Relaxed crystal structures

LiAu6Zn2 (P42/mnm), relaxed in r2SCAN:
{"group": "P4_2/mnm", "cell": {"a": 8.319, "c": 4.161}, "sites": [["Li", "2a", 0, 0, 0], ["Au", "4f", 0.3631, 0.3631, 0], ["Au", "8i", 0.0146, 0.3214, 0], ["Zn", "4g", 0.314, 0.686, 0]]}

PdAu6Zn2 (P42/mnm), relaxed in r2SCAN:
{"group": "P4_2/mnm", "cell": {"a": 8.493, "c": 4.101}, "sites": [["Pd", "2a", 0, 0, 0], ["Au", "4f", 0.3357, 0.3357, 0], ["Au", "8i", -0.003, 0.3284, 0], ["Zn", "4g", 0.3394, 0.6606, 0]]}

Pd6PtZn2 (P42/mnm), relaxed in r2SCAN:
{"group": "P4_2/mnm", "cell": {"a": 8.169, "c": 3.943}, "sites": [["Pd", "4f", 0.3352, 0.3352, 0], ["Pd", "8i", 0.0017, 0.6684, 0], ["Pt", "2a", 0, 0, 0], ["Zn", "4g", 0.333, 0.667, 0]]}

LiPd6Zn2 (P42/mnm), relaxed in r2SCAN:
{"group": "P4_2/mnm", "cell": {"a": 7.907, "c": 4.032}, "sites": [["Li", "2a", 0, 0, 0], ["Pd", "4f", 0.3691, 0.3691, 0], ["Pd", "8i", 0.0266, 0.3252, 0], ["Zn", "4g", 0.3032, 0.6968, 0]]}

NaPd6Zn2 (P42/mnm), relaxed in r2SCAN:
{"group": "P4_2/mnm", "cell": {"a": 8.213, "c": 3.968}, "sites": [["Na", "2a", 0, 0, 0], ["Pd", "4f", 0.343, 0.343, 0], ["Pd", "8i", 0.0105, 0.3316, 0], ["Zn", "4g", 0.3131, 0.6869, 0]]}

LiPt6Zn2 (P42/mnm), relaxed in r2SCAN:
{"group": "P4_2/mnm", "cell": {"a": 8.145, "c": 3.897}, "sites": [["Li", "2a", 0, 0, 0], ["Pt", "4f", 0.3448, 0.3448, 0], ["Pt", "8i", 0.0028, 0.3268, 0], ["Zn", "4g", 0.3282, 0.6718, 0]]}
